Relaxed structures from a DFT study of an O vacancy in amorphous In-Ga-Zn oxide (In:Ga:Zn = 1:3:6)

They can include metastable forms and reference structures, such as a clean host or a free molecule. Learned potentials proposed many of the starting structures, and made any amorphous part.

A periodic cell (Ga21In7O83Zn42, charge +2), relaxed in r2SCAN:
153
Lattice="12.3624 0 0 0 12.3624 0 0 0 12.3624" pbc="T T T"
O 4.212 10.797 0.126
Zn 11.243 3.069 0.184
Zn 10.471 8.345 0.173
Ga 6.603 3.888 0.456
In 2.913 8.139 0.482
Ga 5.643 9.703 0.699
Zn 10.653 12.265 0.701
Ga 1.158 0.897 0.875
O 7.45 2.339 0.976
O 7.389 5.504 0.987
O 8.679 8.539 0.954
O 2.399 3.6 1.106
O 0.069 11.755 1.088
Zn 6.303 0.73 1.18
Zn 3.442 5.241 1.21
Zn 8.507 10.544 1.233
O 6.686 11.137 1.239
O 2.86 0.707 1.449
Zn 9.966 5.462 1.405
O 9.988 3.559 1.52
O 12.051 5.518 1.494
O 5.12 4.221 1.618
O 0.082 2.151 1.704
O 4.579 8.597 1.722
O 2.076 9.859 1.694
Ga 3.298 11.299 1.66
Ga 0.425 7.168 1.874
O 11.547 8.744 1.872
O 9.295 0.383 1.969
O 2.346 6.663 2.027
Ga 0.329 10.221 2.032
Ga 8.922 2.23 2.093
Zn 3.868 2.465 2.08
Zn 0.811 4.102 2.178
Ga 6.14 5.513 2.604
Zn 8.443 7.747 2.641
O 5.442 1.369 2.878
O 6.713 7.205 3.112
O 9.571 6.256 3.275
O 4.137 11.139 3.269
O 8.977 10.203 3.361
Zn 4.18 9.213 3.534
Ga 12.305 1.935 3.596
O 7.158 4.319 3.607
O 0.388 7.222 3.778
Zn 10.595 9.239 3.839
O 8.525 1.99 3.913
Zn 2.442 6.673 3.943
O 12.291 10.359 3.887
Zn 6.567 2.516 4
O 3.602 3.064 4.04
O 0.214 3.704 4.011
O 1.416 0.84 4.068
O 4.801 5.837 4.072
In 9.2 12.313 4.085
Ga 5.158 12.36 4.162
O 11.094 0.843 4.407
Ga 8.383 5.347 4.483
Zn 7.415 10.016 4.533
Zn 11.118 6.464 4.552
O 6.921 11.938 4.593
O 2.784 8.46 4.739
O 5.723 9.15 4.742
Zn 0.854 8.878 4.751
Ga 5.894 7.232 4.884
Ga 2.784 1.675 4.983
Zn 0.156 11.961 4.979
Ga 3.964 4.522 5.091
O 2.447 5.491 5.43
O 10.39 8.173 5.437
O 4.163 0.633 5.62
O 9.523 4.443 5.573
O 7.461 6.489 5.609
Zn 8.882 2.653 5.726
In 0.792 4.369 5.949
O 6.795 2.275 5.998
O 1.825 2.568 6.286
O 11.777 5.891 6.347
O 9.214 12.026 6.3
Zn 7.297 0.339 6.432
O 4.886 7.509 6.491
Zn 8.645 7.723 6.46
O 7.751 9.428 6.459
Ga 2.93 8.307 6.605
O 0.848 8.935 6.72
O 4.526 4.226 6.909
In 5.644 9.563 6.94
O 0.096 11.995 6.924
Zn 10.06 5.215 7.22
O 3.553 9.928 7.251
Ga 6.07 3.234 7.391
In 11.47 7.805 7.419
Zn 9.175 10.375 7.366
Zn 1.055 1.249 7.506
O 9.293 2.09 7.508
O 6.036 11.675 7.476
Zn 10.541 0.605 7.637
Zn 4.397 6.101 7.7
Zn 4.458 0.492 7.772
Ga 0.31 10.404 7.831
O 9.611 6.982 7.99
O 2.756 7.136 8.009
O 1.125 4.361 8.145
O 10.916 9.797 8.14
O 7.404 4.27 8.18
Zn 2.83 3.301 8.261
O 2.762 1.346 8.403
Zn 1.305 6.179 8.647
O 11.987 1.848 8.663
O 5.481 2.094 8.71
Ga 8.835 3.234 8.833
O 10.194 4.49 9.082
O 5.659 9.296 9.113
Zn 6.645 11.118 9.234
Zn 12.011 3.707 9.285
In 3.329 9.951 9.325
O 8.434 10.1 9.307
O 12.185 7.074 9.41
O 1.211 10.236 9.405
O 5.139 6.108 9.486
O 10.371 12.155 9.521
Zn 6.989 5.443 9.624
O 4.034 11.846 9.753
Zn 7.361 8.606 9.92
Zn 9.947 6.429 9.965
Ga 10.115 10.381 10.112
Zn 2.624 0.687 10.184
O 3.097 3.825 10.191
Zn 11.884 0.943 10.341
O 8.111 2.441 10.316
Ga 6.211 2.078 10.422
O 8.002 6.849 10.384
O 6.83 0.118 10.539
Zn 0.572 8.628 10.52
Zn 4.838 7.743 10.589
Ga 4.393 4.938 10.758
O 3.081 8.554 10.796
In 8.858 0.586 10.904
O 6.061 4.048 11.029
O 11.147 9.231 11.009
O 0.031 4.029 11.248
O 1.278 1.277 11.376
Zn 5.008 12.137 11.415
Zn 1.856 3.33 11.581
O 6.267 8.546 11.735
O 10.652 1.407 11.766
Zn 12.223 5.909 11.783
O 9.417 11.173 11.921
O 5.212 1.614 11.97
O 4.015 6.22 12.011
O 10.31 6.414 11.964
Zn 7.586 7.136 12.32
O 0.861 7.562 12.313

A periodic cell (Ga21In7O83Zn42, charge +2), relaxed in HSE06:
153
Lattice="12.3624 0 0 0 12.3624 0 0 0 12.3624" pbc="T T T"
O 4.218 10.814 0.122
Zn 11.239 3.053 0.177
Zn 10.48 8.338 0.18
Ga 6.595 3.899 0.466
In 2.904 8.147 0.478
Ga 5.633 9.706 0.685
Zn 10.641 12.277 0.706
Ga 1.151 0.889 0.88
O 7.439 2.358 0.996
O 7.372 5.513 0.99
O 8.686 8.535 0.962
O 2.393 3.609 1.117
O 0.056 11.757 1.096
Zn 6.3 0.74 1.187
Zn 3.434 5.249 1.205
Zn 8.493 10.536 1.227
O 6.68 11.136 1.217
Zn 9.987 5.453 1.414
O 2.847 0.704 1.457
O 9.988 3.553 1.511
O 12.062 5.526 1.503
O 5.114 4.235 1.622
O 0.083 2.145 1.71
O 4.561 8.617 1.708
O 2.072 9.873 1.672
Ga 3.302 11.301 1.651
Ga 0.435 7.175 1.874
O 11.564 8.745 1.868
O 9.291 0.399 1.975
O 2.346 6.68 2.023
Ga 0.333 10.223 2.03
Ga 8.917 2.239 2.096
Zn 3.855 2.473 2.099
Zn 0.8 4.095 2.19
Ga 6.134 5.511 2.614
Zn 8.421 7.711 2.625
O 5.436 1.374 2.885
O 6.688 7.208 3.106
O 9.569 6.252 3.275
O 4.137 11.145 3.26
O 8.984 10.231 3.381
Zn 4.194 9.225 3.535
Ga 12.305 1.928 3.6
O 7.157 4.324 3.611
O 0.393 7.229 3.774
Zn 10.598 9.27 3.849
O 8.533 1.996 3.917
Zn 2.439 6.682 3.943
O 12.309 10.353 3.885
Zn 6.576 2.515 4.004
O 0.208 3.691 4.023
O 1.415 0.848 4.08
O 3.605 3.061 4.058
O 4.806 5.834 4.088
In 9.201 12.327 4.082
Ga 5.146 0.003 4.159
O 11.097 0.828 4.394
Ga 8.386 5.346 4.481
Zn 11.126 6.475 4.552
Zn 7.415 10.04 4.555
O 6.911 11.953 4.583
O 2.796 8.459 4.745
O 5.73 9.15 4.75
Zn 0.866 8.874 4.756
Ga 5.896 7.234 4.885
Ga 2.779 1.681 4.995
Zn 0.162 11.96 4.977
Ga 3.966 4.523 5.097
O 2.439 5.474 5.408
O 10.399 8.177 5.43
O 4.154 0.63 5.615
O 9.517 4.452 5.577
O 7.47 6.501 5.588
Zn 8.88 2.665 5.734
In 0.796 4.368 5.945
O 6.799 2.279 6.005
O 1.814 2.57 6.29
O 11.788 5.89 6.346
O 9.204 12.035 6.297
Zn 7.283 0.336 6.42
Zn 8.649 7.727 6.449
O 4.901 7.513 6.495
O 7.75 9.428 6.47
Ga 2.945 8.302 6.605
O 0.844 8.93 6.721
O 4.54 4.232 6.903
In 5.646 9.555 6.945
O 0.109 11.986 6.923
Zn 10.075 5.221 7.22
O 3.561 9.909 7.269
Ga 6.07 3.234 7.395
In 11.463 7.812 7.408
Zn 9.178 10.383 7.365
Zn 1.049 1.248 7.508
O 9.312 2.105 7.51
O 6.031 11.664 7.466
Zn 10.538 0.61 7.643
Zn 4.414 6.104 7.701
Zn 4.457 0.486 7.777
Ga 0.311 10.395 7.826
O 9.618 6.988 7.977
O 2.759 7.115 7.983
O 1.116 4.359 8.141
O 10.919 9.797 8.126
O 7.401 4.26 8.192
Zn 2.81 3.295 8.28
O 2.757 1.344 8.404
Zn 1.297 6.181 8.622
O 11.992 1.84 8.678
O 5.488 2.093 8.71
Ga 8.835 3.232 8.835
O 10.19 4.488 9.08
O 5.67 9.29 9.105
Zn 6.656 11.109 9.215
Zn 12.007 3.703 9.287
In 3.325 9.947 9.33
O 8.439 10.095 9.308
O 12.186 7.088 9.379
O 1.214 10.226 9.397
O 5.139 6.096 9.493
O 10.364 12.147 9.522
Zn 6.983 5.432 9.638
O 4.023 11.835 9.75
Zn 7.36 8.601 9.914
Zn 9.948 6.428 9.958
Ga 10.102 10.384 10.12
Zn 2.622 0.684 10.181
O 3.097 3.815 10.204
Zn 11.884 0.93 10.347
O 8.117 2.429 10.312
Ga 6.222 2.071 10.419
O 8.005 6.844 10.377
O 6.848 0.112 10.515
Zn 0.545 8.629 10.509
Zn 4.839 7.729 10.602
Ga 4.393 4.927 10.759
O 3.106 8.57 10.808
In 8.861 0.578 10.891
O 6.059 4.042 11.04
O 11.128 9.23 11.007
O 0.032 4.026 11.252
O 1.278 1.264 11.386
Zn 5.03 12.124 11.389
Zn 1.851 3.324 11.595
O 6.269 8.545 11.736
O 10.642 1.4 11.755
Zn 12.222 5.902 11.804
O 9.413 11.181 11.921
O 5.234 1.595 11.958
O 3.998 6.211 11.997
O 10.315 6.412 11.967
Zn 7.593 7.138 12.312
O 0.865 7.563 12.308

A periodic cell (Ga21In7O83Zn42, charge +2), relaxed in r2SCAN:
153
Lattice="12.3624 0 0 0 12.3624 0 0 0 12.3624" pbc="T T T"
Zn 10.502 8.312 0.123
Zn 11.172 3.051 0.21
O 4.234 10.753 0.152
Ga 6.47 3.828 0.358
In 2.959 8.054 0.41
Ga 5.63 9.584 0.685
Ga 1.154 0.884 0.826
Zn 10.538 12.332 0.798
O 7.246 5.444 0.884
O 8.706 8.434 0.878
O 7.399 2.34 0.975
O 2.396 3.533 1.108
Zn 8.561 10.411 1.113
O 12.354 11.792 1.118
Zn 3.422 5.171 1.216
O 6.715 10.944 1.236
Zn 10.102 5.605 1.39
O 2.843 0.658 1.473
O 9.957 3.701 1.528
O 12.127 5.519 1.479
O 5.089 4.112 1.636
O 2.057 9.827 1.638
Zn 6.98 0.46 1.66
O 0.06 2.141 1.67
O 4.581 8.483 1.719
Ga 3.289 11.247 1.663
Ga 0.475 7.185 1.835
O 11.585 8.717 1.805
Zn 3.902 2.346 2.043
O 2.37 6.639 2.025
Ga 0.315 10.22 1.98
O 8.983 12.33 1.955
Zn 0.818 4.064 2.17
Ga 8.56 2.943 2.314
Ga 6.184 5.462 2.526
Zn 8.486 7.928 2.711
O 5.543 1.227 2.853
O 6.841 7.08 3.147
O 9.632 6.317 3.241
O 4.122 11.052 3.275
O 7.397 4.195 3.371
O 8.949 9.851 3.391
Ga 12.309 1.876 3.544
Zn 4.204 9.125 3.524
O 0.4 7.251 3.753
O 8.508 1.934 3.863
Zn 2.37 6.645 3.942
Zn 10.67 9.196 3.923
O 12.309 10.333 3.862
O 3.758 2.911 4.049
O 0.218 3.633 4.002
In 9.186 12.266 4.04
O 1.421 0.804 4.064
Zn 6.442 2.456 4.06
O 4.976 5.669 4.084
Ga 5.167 12.246 4.162
O 11.09 0.75 4.288
Ga 8.435 5.41 4.405
Zn 11.169 6.437 4.544
Zn 7.441 9.939 4.596
O 6.952 11.864 4.577
Zn 0.918 8.898 4.735
O 5.742 9.073 4.732
O 2.816 8.402 4.758
Ga 5.932 7.162 4.891
Ga 2.81 1.587 4.988
Ga 3.99 4.435 5.047
Zn 0.157 11.934 4.974
O 2.451 5.359 5.31
O 9.534 4.422 5.489
O 10.425 8.101 5.486
O 4.181 0.523 5.617
O 7.486 6.397 5.629
Zn 8.886 2.639 5.675
In 0.803 4.271 5.938
O 6.811 2.272 5.95
O 9.236 11.987 6.245
O 1.89 2.486 6.308
O 11.82 5.832 6.319
Zn 7.329 0.295 6.433
O 4.915 7.455 6.484
Zn 8.664 7.663 6.479
O 7.763 9.353 6.495
Ga 2.918 8.291 6.639
O 0.872 8.922 6.708
O 4.522 4.18 6.878
O 0.129 11.984 6.912
In 5.659 9.498 6.97
Zn 10.093 5.165 7.162
Ga 6.088 3.238 7.339
O 3.573 9.877 7.316
In 11.492 7.766 7.411
Zn 9.143 10.374 7.396
O 9.285 2.051 7.454
O 6.089 11.616 7.466
Zn 10.579 0.6 7.639
Zn 1.14 1.169 7.614
Zn 4.486 0.421 7.749
Zn 4.399 6.042 7.659
Ga 0.285 10.382 7.812
O 2.726 7.001 7.913
O 9.642 6.913 7.98
O 1.1 4.279 8.104
O 7.409 4.267 8.138
O 10.906 9.763 8.097
Zn 2.833 3.259 8.2
O 2.845 1.308 8.487
O 5.557 2.013 8.573
Zn 1.289 6.086 8.626
O 12.008 1.799 8.665
Ga 8.832 3.212 8.78
O 10.206 4.438 9.029
O 5.744 9.223 9.103
Zn 12.006 3.645 9.288
O 8.429 10.173 9.32
Zn 6.465 11.144 9.336
O 12.204 7.02 9.389
In 3.258 10.097 9.388
O 1.162 10.207 9.398
O 5.135 6.097 9.451
O 10.438 12.151 9.503
Zn 6.987 5.441 9.587
O 4.296 11.8 9.764
Zn 9.972 6.381 9.936
Zn 7.467 8.608 9.898
O 3.026 3.865 10.131
Ga 10.127 10.392 10.119
Ga 6.178 2.036 10.307
O 8.096 2.421 10.254
Zn 11.995 0.899 10.373
Zn 3.183 1.095 10.381
O 8.03 6.819 10.353
Zn 4.886 7.828 10.395
Zn 0.576 8.584 10.488
O 6.85 0.157 10.666
Ga 4.347 4.951 10.707
O 3.116 8.551 10.735
In 8.907 0.589 10.851
O 6.01 4.001 10.938
O 11.141 9.168 10.938
O 0.001 3.986 11.249
O 1.376 1.262 11.359
O 4.744 1.668 11.49
Zn 1.832 3.307 11.574
Zn 5.143 12.135 11.635
Zn 12.284 5.874 11.739
O 6.262 8.487 11.698
O 10.672 1.384 11.774
O 10.376 6.383 11.915
O 9.467 11.165 11.856
O 3.974 6.152 12.021
Zn 7.575 7.089 12.289
O 0.909 7.523 12.257

A periodic cell (Ga21In7O83Zn42, charge +2), relaxed in HSE06:
153
Lattice="12.3624 0 0 0 12.3624 0 0 0 12.3624" pbc="T T T"
Zn 10.51 8.31 0.126
O 4.225 10.765 0.141
Zn 11.169 3.042 0.209
Ga 6.464 3.83 0.364
In 2.955 8.051 0.4
Ga 5.613 9.592 0.663
Ga 1.146 0.877 0.841
Zn 10.527 12.329 0.801
O 7.237 5.443 0.884
O 8.709 8.438 0.876
O 7.397 2.35 0.987
O 2.389 3.541 1.124
Zn 8.535 10.409 1.092
O 12.345 11.791 1.132
Zn 3.418 5.176 1.216
O 6.699 10.965 1.177
Zn 10.116 5.606 1.4
O 2.83 0.654 1.49
O 9.955 3.706 1.52
O 12.137 5.529 1.487
O 5.09 4.123 1.64
O 2.053 9.837 1.632
Zn 6.989 0.461 1.688
O 0.058 2.137 1.683
O 4.564 8.506 1.702
Ga 3.289 11.246 1.654
Ga 0.484 7.194 1.834
O 11.605 8.716 1.793
O 2.369 6.653 2.021
Ga 0.317 10.22 1.986
O 8.98 12.302 1.976
Zn 3.889 2.353 2.062
Zn 0.807 4.062 2.187
Ga 8.559 2.965 2.311
Ga 6.19 5.462 2.528
Zn 8.481 7.933 2.71
O 5.546 1.233 2.865
O 6.833 7.083 3.137
O 9.635 6.326 3.243
O 4.129 11.059 3.26
O 7.408 4.204 3.371
O 8.94 9.83 3.413
Zn 4.212 9.139 3.522
Ga 12.308 1.874 3.555
O 0.402 7.259 3.749
O 8.521 1.947 3.853
Zn 2.366 6.66 3.942
O 12.312 10.326 3.866
O 0.211 3.625 4.019
Zn 10.663 9.219 3.951
In 9.184 12.286 4.047
O 1.416 0.814 4.083
Zn 6.465 2.452 4.06
O 3.752 2.909 4.061
O 4.988 5.666 4.088
Ga 5.156 12.253 4.159
O 11.089 0.742 4.281
Ga 8.444 5.42 4.4
Zn 11.18 6.443 4.55
Zn 7.437 9.956 4.618
O 6.945 11.876 4.56
Zn 0.922 8.893 4.743
O 5.744 9.07 4.735
O 2.822 8.405 4.763
Ga 5.94 7.163 4.885
Ga 2.806 1.594 5.001
Ga 3.997 4.437 5.043
Zn 0.156 11.934 4.973
O 2.449 5.341 5.277
O 9.535 4.439 5.49
O 10.438 8.098 5.494
O 4.171 0.52 5.61
O 7.496 6.41 5.611
Zn 8.894 2.657 5.674
In 0.815 4.275 5.938
O 6.825 2.272 5.952
O 9.22 11.993 6.234
O 1.884 2.489 6.317
O 11.837 5.83 6.323
Zn 7.312 0.289 6.418
O 4.93 7.457 6.481
Zn 8.668 7.663 6.477
O 7.761 9.349 6.506
Ga 2.925 8.29 6.637
O 0.872 8.921 6.713
O 4.542 4.187 6.861
O 0.134 11.978 6.914
In 5.662 9.481 6.974
Zn 10.114 5.173 7.164
Ga 6.09 3.236 7.332
O 3.583 9.855 7.336
O 9.314 2.071 7.449
In 11.486 7.775 7.412
Zn 9.144 10.378 7.394
O 6.083 11.6 7.452
Zn 1.134 1.168 7.617
Zn 10.584 0.61 7.652
Zn 4.416 6.043 7.653
Zn 4.484 0.41 7.757
Ga 0.284 10.377 7.811
O 2.73 6.978 7.877
O 9.65 6.916 7.977
O 1.094 4.278 8.103
O 7.406 4.256 8.143
O 10.909 9.767 8.082
Zn 2.811 3.248 8.226
O 2.838 1.3 8.491
O 5.559 2.012 8.561
Zn 1.286 6.091 8.602
O 12.017 1.791 8.689
Ga 8.832 3.21 8.775
O 10.202 4.434 9.029
O 5.763 9.205 9.093
Zn 12.003 3.644 9.291
O 8.434 10.164 9.32
Zn 6.481 11.128 9.314
O 12.211 7.038 9.36
In 3.247 10.091 9.393
O 1.163 10.205 9.393
O 5.128 6.083 9.455
O 10.422 12.153 9.505
Zn 6.974 5.423 9.6
O 4.288 11.782 9.754
Zn 9.964 6.37 9.935
Zn 7.475 8.596 9.896
O 3.025 3.855 10.147
Ga 10.111 10.403 10.129
O 8.093 2.414 10.242
Ga 6.178 2.026 10.293
Zn 11.992 0.895 10.392
Zn 3.183 1.079 10.382
O 8.027 6.805 10.353
Zn 4.896 7.826 10.388
Zn 0.548 8.587 10.483
O 6.862 0.154 10.632
Ga 4.343 4.943 10.71
O 3.142 8.56 10.741
In 8.905 0.594 10.843
O 6.002 3.992 10.948
O 11.123 9.181 10.937
O 0.001 3.983 11.255
O 1.375 1.255 11.379
O 4.754 1.65 11.471
Zn 1.827 3.299 11.591
Zn 5.165 12.122 11.612
O 6.263 8.486 11.697
O 10.658 1.378 11.778
Zn 12.282 5.868 11.761
O 10.382 6.385 11.917
O 9.457 11.181 11.852
O 3.956 6.144 12.014
O 0.917 7.523 12.249
Zn 7.577 7.09 12.289

A periodic cell (Ga21In7O83Zn42), relaxed in r2SCAN:
153
Lattice="12.3624 0 0 0 12.3624 0 0 0 12.3624" pbc="T T T"
Zn 10.446 8.409 0.036
O 4.253 10.849 0.142
Zn 11.182 3.101 0.275
Ga 6.398 3.647 0.352
In 2.957 8.133 0.467
Ga 5.627 9.69 0.711
O 8.653 8.312 0.794
O 7.189 5.314 0.856
Ga 1.133 0.915 0.979
O 7.517 2.314 1.031
Zn 10.51 0.007 1.116
O 2.396 3.584 1.084
O 0.027 11.808 1.083
Zn 3.454 5.207 1.165
Zn 6.355 0.67 1.26
Zn 10.101 5.701 1.333
Zn 8.465 10.267 1.284
O 6.698 11.08 1.306
O 12.111 5.583 1.416
O 2.843 0.71 1.542
O 9.995 3.806 1.58
O 5.053 4.057 1.643
O 11.624 8.727 1.644
O 2.053 9.872 1.613
O 4.573 8.588 1.745
Ga 3.285 11.288 1.659
O 0.087 2.229 1.767
Ga 0.455 7.239 1.786
O 2.393 6.633 2.013
Ga 0.28 10.23 1.96
Zn 0.863 4.203 2.133
Zn 3.827 2.42 2.161
Ga 8.582 3.053 2.328
Ga 6.179 5.375 2.52
Zn 8.464 7.821 2.673
O 5.447 1.335 2.923
O 6.758 7.039 3.064
O 9.63 6.308 3.225
O 8.779 9.666 3.213
O 4.109 11.105 3.278
O 7.425 4.202 3.409
In 9.549 0.096 3.501
Zn 4.221 9.19 3.57
Ga 0.034 2.117 3.661
O 0.41 7.278 3.709
O 8.545 1.947 3.823
O 12.301 10.397 3.809
Zn 2.338 6.647 3.932
O 0.352 3.887 3.992
O 1.262 0.797 4.129
Zn 6.606 2.352 4.127
O 3.481 2.962 4.079
O 5.013 5.576 4.114
Zn 10.457 9.59 4.23
Ga 5.1 12.317 4.212
Ga 8.462 5.415 4.431
Zn 11.154 6.553 4.522
Zn 7.433 10.099 4.529
O 11.024 1.414 4.618
O 6.865 11.953 4.637
O 2.787 8.429 4.697
Zn 0.878 8.967 4.666
O 5.79 9.08 4.721
Ga 5.944 7.16 4.829
Ga 2.67 1.568 5.043
Zn 12.087 12.028 5.043
Ga 3.964 4.416 5.081
O 10.102 11.289 5.179
Zn 9.61 2.562 5.443
O 2.52 5.493 5.42
O 9.635 4.493 5.455
O 10.417 8.148 5.525
O 4.072 0.563 5.648
O 7.529 6.481 5.593
O 6.716 2.236 6.013
In 0.843 4.406 5.984
O 1.736 2.537 6.322
O 11.836 5.917 6.336
Zn 7.224 0.363 6.412
O 4.901 7.435 6.407
Zn 8.653 7.755 6.53
O 7.825 9.483 6.47
Ga 2.932 8.298 6.559
O 0.874 8.946 6.656
O 4.46 4.131 6.928
Zn 9.424 10.583 6.872
In 5.697 9.487 6.971
O 0.081 12.027 6.966
Zn 10.119 5.181 7.177
O 3.582 9.898 7.192
O 9.742 2.393 7.34
Ga 6.032 3.179 7.394
In 11.515 7.791 7.428
O 5.952 11.573 7.485
Zn 0.968 1.255 7.598
Zn 4.385 6.057 7.615
O 8.688 12.227 7.596
Zn 4.427 0.381 7.841
Ga 0.411 10.421 7.771
Zn 10.452 0.718 8.024
O 9.648 6.944 8
O 2.77 7.117 7.953
O 10.954 9.838 8.036
O 7.394 4.196 8.152
O 1.114 4.335 8.182
Zn 2.812 3.23 8.259
O 2.728 1.283 8.417
Zn 1.346 6.155 8.641
O 5.491 1.998 8.694
Ga 8.886 3.209 8.72
Zn 7.34 11.41 8.846
O 12.025 1.789 8.933
O 10.187 4.515 9.09
O 5.523 8.987 9.071
Zn 11.975 3.685 9.338
In 3.447 9.915 9.283
O 1.31 10.258 9.338
O 5.082 5.962 9.405
O 12.295 7.141 9.376
Zn 6.959 5.39 9.572
O 8.475 9.981 9.553
Ga 10.264 10.226 9.811
O 4.016 11.834 9.803
O 10.495 12.076 9.785
Zn 9.804 6.383 9.945
Zn 7.23 8.675 10.046
Zn 2.571 0.616 10.206
O 8.238 2.288 10.169
O 3.06 3.71 10.194
Ga 6.342 1.961 10.334
O 7.886 6.808 10.366
O 6.915 0.039 10.475
Zn 4.775 7.632 10.482
Zn 0.713 8.653 10.511
Zn 11.906 0.848 10.624
Ga 4.378 4.819 10.692
O 3.055 8.548 10.782
O 6.055 3.923 10.908
O 11.27 9.307 10.96
In 8.914 0.462 11.08
O 12.359 4.009 11.29
Zn 5.162 12.062 11.341
O 1.314 1.25 11.475
Zn 1.805 3.285 11.59
Zn 12.276 5.935 11.674
O 10.379 6.439 11.839
O 6.147 8.479 11.765
O 4.054 6.121 11.946
O 10.614 1.391 12.011
O 5.427 1.584 11.992
O 0.979 7.505 12.23
Zn 7.455 7.001 12.306
O 9.403 11.257 12.337

A periodic cell (Ga21In7O83Zn42), relaxed in HSE06:
153
Lattice="12.3624 0 0 0 12.3624 0 0 0 12.3624" pbc="T T T"
Zn 10.449 8.412 0.038
O 9.381 11.28 -0.001
O 4.257 10.853 0.133
Zn 11.174 3.091 0.272
Ga 6.414 3.683 0.368
In 2.949 8.137 0.462
Ga 5.617 9.69 0.702
O 8.66 8.319 0.809
O 7.197 5.332 0.871
Ga 1.133 0.913 0.978
O 7.499 2.332 1.042
Zn 10.521 0.013 1.109
O 2.397 3.592 1.092
O 0.035 11.807 1.083
Zn 3.455 5.214 1.167
Zn 6.339 0.675 1.26
Zn 10.105 5.696 1.343
Zn 8.45 10.274 1.3
O 6.683 11.077 1.299
O 12.114 5.587 1.419
O 2.84 0.706 1.533
O 9.983 3.802 1.569
O 5.061 4.077 1.649
O 11.647 8.728 1.628
O 2.055 9.878 1.594
Ga 3.288 11.288 1.645
O 4.559 8.596 1.732
O 0.089 2.227 1.765
Ga 0.463 7.24 1.779
O 2.387 6.642 2.007
Ga 0.29 10.231 1.956
Zn 0.858 4.203 2.136
Zn 3.825 2.426 2.172
Ga 8.579 3.054 2.331
Ga 6.188 5.377 2.539
Zn 8.456 7.826 2.683
O 5.442 1.336 2.93
O 6.75 7.042 3.073
O 9.628 6.314 3.23
O 8.77 9.668 3.228
O 4.103 11.108 3.265
O 7.438 4.204 3.413
In 9.589 0.121 3.513
Zn 4.227 9.198 3.566
Ga 0.043 2.119 3.658
O 0.409 7.283 3.7
O 8.559 1.952 3.827
O 12.311 10.386 3.799
Zn 2.33 6.657 3.929
O 0.357 3.884 3.994
O 1.272 0.809 4.111
Zn 6.62 2.333 4.134
O 3.488 2.96 4.095
O 5.031 5.568 4.135
Zn 10.456 9.605 4.226
Ga 5.078 12.319 4.209
Ga 8.47 5.417 4.431
Zn 11.161 6.56 4.525
Zn 7.416 10.111 4.532
O 11.041 1.425 4.627
O 6.835 11.957 4.641
O 2.798 8.423 4.701
Zn 0.889 8.962 4.668
O 5.783 9.073 4.731
Ga 5.952 7.157 4.84
Ga 2.663 1.575 5.05
Zn 12.124 12.022 5.034
Ga 3.969 4.416 5.088
O 10.124 11.303 5.173
Zn 9.634 2.58 5.446
O 2.517 5.479 5.397
O 9.645 4.506 5.455
O 10.427 8.157 5.522
O 4.051 0.553 5.643
O 7.542 6.485 5.587
O 6.687 2.232 6.021
In 0.851 4.407 5.977
O 1.715 2.536 6.316
O 11.849 5.914 6.337
Zn 7.192 0.358 6.415
O 4.918 7.433 6.416
Zn 8.658 7.764 6.521
O 7.82 9.487 6.472
Ga 2.943 8.28 6.558
O 0.88 8.915 6.653
O 4.46 4.133 6.932
Zn 9.428 10.59 6.853
O 0.208 11.98 6.92
In 5.694 9.482 6.975
Zn 10.131 5.192 7.18
O 3.584 9.87 7.208
O 9.7 2.411 7.35
Ga 6.021 3.174 7.404
In 11.511 7.797 7.415
O 5.939 11.559 7.489
Zn 0.963 1.245 7.596
Zn 4.401 6.058 7.624
O 8.679 12.224 7.579
Ga 0.445 10.395 7.757
Zn 4.419 0.378 7.852
O 2.769 7.085 7.928
O 9.656 6.954 7.99
O 10.972 9.851 8.02
Zn 10.385 0.754 8.067
O 7.372 4.197 8.167
O 1.098 4.329 8.175
Zn 2.795 3.236 8.275
O 2.721 1.297 8.426
Zn 1.332 6.153 8.62
O 5.496 1.995 8.707
Ga 8.864 3.228 8.734
Zn 7.345 11.402 8.834
O 12.001 1.774 8.918
O 10.177 4.516 9.09
O 5.529 8.982 9.066
Zn 11.966 3.675 9.335
O 12.287 7.148 9.344
In 3.448 9.899 9.288
O 1.318 10.222 9.335
O 5.077 5.957 9.42
O 8.48 9.971 9.536
Zn 6.944 5.388 9.59
Ga 10.264 10.225 9.78
O 3.999 11.816 9.793
O 10.473 12.075 9.791
Zn 9.807 6.387 9.941
Zn 7.235 8.67 10.038
Zn 2.575 0.619 10.206
O 8.236 2.285 10.177
O 3.052 3.723 10.207
Ga 6.346 1.954 10.345
O 7.891 6.803 10.366
O 6.933 0.033 10.461
Zn 4.789 7.631 10.497
Zn 0.682 8.647 10.504
Zn 11.898 0.848 10.621
Ga 4.374 4.819 10.703
O 3.087 8.553 10.795
O 6.043 3.918 10.932
O 11.245 9.312 10.947
In 8.908 0.454 11.087
O 12.355 4.003 11.287
Zn 5.17 12.043 11.31
O 1.31 1.245 11.474
Zn 1.801 3.282 11.6
Zn 12.266 5.926 11.693
O 10.378 6.444 11.843
O 6.161 8.486 11.765
O 4.051 6.118 11.95
O 10.605 1.39 11.998
O 5.431 1.547 11.978
O 0.986 7.5 12.217
Zn 7.472 7.017 12.307
